Relaxed structures: I4/mcm Mo5Ge3(100) on P4/mbm RbAlF4(001)

1 cell of Mo5Ge3(100) on 2 of RbAlF4(001), with [001] along [100]; the film is strained by +3.2% and +2.5% in the plane and −1.5% along its normal. The learned potential PET-MAD placed the film on the substrate, for up to three pairs of terminations. DFT then relaxed up to 6 Å on each side of the interface, with the rest of the substrate held and the rest of the film rigid, and the same atoms of each slab alone.

The interface (12 Al, 48 F, 18 Ge, 30 Mo and 12 Rb atoms), relaxed in r2SCAN+rVV10:
120
Lattice="5.0745 0 0 0 10.149 0 0 0 48" pbc="T T F"
Rb 5.069 2.533 7.14
Rb 5.069 7.608 7.14
F 2.532 2.54 7.938
F 5.064 5.07 7.938
F 2.532 7.615 7.938
F 5.064 10.145 7.938
Al 5.068 -0.001 9.707
F 1.499 1.03 9.706
F 4.051 1.52 9.703
Al 2.531 2.537 9.707
F 1.009 3.552 9.706
F 3.562 4.043 9.717
Al 5.068 5.074 9.707
F 1.499 6.105 9.706
F 4.051 6.595 9.703
Al 2.531 7.612 9.707
F 1.009 8.627 9.706
F 3.562 9.117 9.717
F 5.071 0.003 11.469
F 2.53 2.534 11.469
F 5.071 5.077 11.469
F 2.53 7.608 11.469
Rb 2.537 0 12.855
Rb 0 2.537 12.855
Rb 2.537 5.074 12.855
Rb 0 7.612 12.855
F 0 0 14.209
F 2.537 2.537 14.209
F 0 5.074 14.209
F 2.537 7.612 14.209
Al 0 0 15.972
F 1.515 1.022 15.972
F 4.053 1.515 15.972
Al 2.537 2.537 15.972
F 1.022 3.559 15.972
F 3.559 4.053 15.972
Al 0 5.074 15.972
F 1.515 6.096 15.972
F 4.053 6.59 15.972
Al 2.537 7.612 15.972
F 1.022 8.634 15.972
F 3.559 9.127 15.972
F 0 0 17.734
F 2.537 2.537 17.734
F 0 5.074 17.734
F 2.537 7.612 17.734
Rb 2.537 0 19.088
Rb 0 2.537 19.088
Rb 2.537 5.074 19.088
Rb 0 7.612 19.088
F 2.582 2.43 20.272
F 5.072 5.431 20.545
F 4.999 9.983 20.476
F 2.546 7.432 20.693
F 0.999 3.593 21.797
F 3.536 4.045 21.912
F 1.413 1.056 22.037
Al 2.486 2.577 22.008
F 3.939 1.422 22.161
Al 5.048 10.103 22.229
Al 5.04 5.036 22.264
F 1.095 8.661 22.364
F 3.605 8.998 22.354
Al 2.52 7.526 22.462
F 1.454 6.076 22.576
F 3.974 6.48 22.632
F 2.383 2.707 23.718
F 5.03 4.585 23.939
F 0.008 0.047 24.018
F 2.483 7.686 24.334
Rb 2.54 0.291 24.362
Rb 2.521 4.858 25.032
Mo 2.499 7.996 26.764
Mo 5.042 9.663 26.892
Ge 5.035 7.05 27.255
Ge 2.502 0.437 27.425
Mo 2.499 6.206 28.414
Mo 5.037 1.423 28.481
Ge 1.232 3.792 28.864
Ge 3.767 3.791 28.863
Mo 1.222 8.814 29.069
Mo 3.777 8.814 29.07
Mo 2.499 1.435 29.797
Mo 5.037 6.126 29.759
Ge 5.036 0.349 30.727
Ge 2.499 7.153 30.736
Mo 5.035 2.995 31.279
Mo 2.5 4.509 31.277
Mo 5.036 8.012 31.689
Mo 2.499 9.654 31.679
Ge 2.497 2.054 32.243
Ge 5.039 5.47 32.243
Mo 5.035 1.035 33.162
Mo 2.5 6.489 33.161
Mo 1.23 3.76 33.885
Mo 3.768 3.763 33.885
Ge 1.23 8.838 33.886
Ge 3.767 8.837 33.888
Mo 2.501 1.039 34.611
Mo 5.036 6.486 34.611
Ge 5.038 2.053 35.528
Ge 2.496 5.47 35.528
Mo 2.497 8.023 36.108
Mo 5.04 9.652 36.107
Mo 2.501 3.029 36.533
Mo 5.034 4.495 36.529
Ge 2.503 0.4 37.044
Ge 5.037 7.13 37.043
Mo 5.038 1.445 38.026
Mo 2.498 6.086 38.024
Mo 1.232 8.841 38.689
Mo 3.771 8.838 38.688
Ge 1.23 3.767 38.892
Ge 3.767 3.763 38.89
Mo 2.499 1.406 39.346
Mo 5.036 6.123 39.345
Ge 5.038 0.522 40.456
Ge 2.504 7.003 40.455
Mo 5.037 8.117 40.919
Mo 2.5 9.558 40.919

The strained slab of I4/mcm Mo5Ge3(100) alone (18 Ge and 30 Mo atoms), relaxed in r2SCAN+rVV10:
48
Lattice="5.0745 0 0 0 10.149 0 0 0 28" pbc="T T F"
Mo 2.493 7.978 7.018
Mo 5.031 9.621 7.018
Ge 2.493 0.458 7.372
Ge 5.031 6.992 7.372
Mo 5.03 1.369 8.586
Mo 2.493 6.08 8.586
Ge 1.224 3.725 8.977
Ge 3.761 3.725 8.973
Mo 1.225 8.799 9.182
Mo 3.762 8.799 9.181
Mo 2.493 1.365 9.887
Mo 5.03 6.085 9.887
Ge 5.03 0.324 10.853
Ge 2.493 7.125 10.853
Mo 5.029 2.982 11.385
Mo 2.495 4.467 11.386
Mo 5.03 7.977 11.797
Mo 2.494 9.621 11.796
Ge 2.491 2.016 12.357
Ge 5.034 5.432 12.357
Mo 5.029 0.998 13.276
Mo 2.494 6.452 13.275
Mo 1.224 3.722 13.999
Mo 3.763 3.725 13.999
Ge 1.225 8.801 14
Ge 3.761 8.8 14.002
Mo 2.495 1.002 14.725
Mo 5.03 6.449 14.725
Ge 5.033 2.015 15.643
Ge 2.49 5.432 15.642
Mo 2.491 7.986 16.222
Mo 5.034 9.615 16.221
Mo 2.495 2.991 16.647
Mo 5.028 4.457 16.642
Ge 2.497 0.362 17.158
Ge 5.031 7.093 17.157
Mo 5.032 1.407 18.141
Mo 2.492 6.049 18.138
Mo 1.226 8.803 18.803
Mo 3.765 8.801 18.802
Ge 1.224 3.73 19.006
Ge 3.762 3.725 19.004
Mo 2.494 1.368 19.46
Mo 5.03 6.085 19.459
Ge 5.032 0.485 20.569
Ge 2.499 6.966 20.569
Mo 5.032 8.079 21.033
Mo 2.494 9.521 21.033
